Relaxed surfaces of BaSnS3 (Pnma)

Miller indices refer to the conventional cell with roughly a = 8.5 Å, b = 3.9 Å, c = 14.5 Å. A slab's termination, or an adsorbate's site, needn't be the most stable one. Unless it was free, the lattice is the bulk crystal's, which may come from another functional.

A (110) slab (12 Ba, 36 S and 12 Sn atoms), relaxed in r2SCAN+rVV10:
60
Lattice="9.3961 0 0 0 14.5577 0 0 0 26.8011" pbc="T T F"
S 3.97 9.858 7.516
S 4.43 14.554 8.282
Ba 0.898 9.912 8.597
S 5.649 5.949 8.754
Sn 4.389 7.981 8.843
S 1.138 13.368 8.848
Ba 6.141 2.498 8.99
S 7.754 11.446 9.608
Sn 2.595 0.686 9.707
S 2.228 7.316 9.677
S 3.314 3.016 9.856
Ba 4.71 11.965 10.046
S 8.549 7.448 10.179
Sn 8.644 13.549 10.437
S 0.157 1.462 10.67
Ba 1.022 4.789 10.961
S 5.244 8.816 11.003
Sn 6.535 6.469 11.156
S 6.405 14.51 11.235
S 2.103 10.438 11.424
S 7.313 4.152 11.487
S 3.058 14.467 12.021
Sn 2.924 8.186 12.091
Ba 8.45 9.789 12.249
S 4.045 5.806 12.33
Ba 4.823 2.597 12.762
S 9.263 13.041 12.787
Sn 0.927 0.896 13.12
S 0.83 7.319 13.185
S 5.919 11.463 13.19
S 1.831 3.095 13.611
S 6.92 7.239 13.616
Sn 6.823 13.661 13.681
S 7.883 1.517 14.014
Ba 2.926 11.961 14.039
S 3.705 8.752 14.471
Ba 8.696 4.769 14.552
Sn 4.826 6.371 14.71
S 4.692 0.091 14.781
S 0.437 10.406 15.314
S 5.646 4.119 15.377
S 1.345 0.048 15.567
Sn 1.215 8.089 15.646
S 2.506 5.741 15.798
Ba 6.728 9.768 15.84
S 7.593 13.095 16.131
Sn 8.501 1.009 16.364
S 8.597 7.109 16.622
Ba 3.04 2.593 16.755
S 4.436 11.542 16.946
S 5.522 7.242 17.124
Sn 5.155 13.872 17.094
S 9.392 3.112 17.193
Ba 1.609 12.06 17.811
S 6.612 1.19 17.953
Sn 3.361 6.577 17.958
S 2.101 8.609 18.047
Ba 6.852 4.645 18.204
S 3.32 0.004 18.519
S 3.78 4.7 19.285
